Relaxed surfaces of MgSb2Te4 (R-3m)

Miller indices refer to the conventional cell with roughly a = 4.2 Å, c = 41.0 Å. A slab's termination, or an adsorbate's site, needn't be the most stable one. Unless it was free, the lattice is the bulk crystal's, which may come from another functional.

A (0001) slab (MgSb2Te4), relaxed in r2SCAN+rVV10:
7
Lattice="4.28 0 0 -2.14 3.7066 0 0 0 25.0061" pbc="T T F"
Te 0 0 7.165
Sb 0 2.471 8.826
Te 2.14 1.236 10.87
Mg 0 0 12.503
Te 0 2.471 14.136
Sb 2.14 1.236 16.18
Te 0 0 17.841
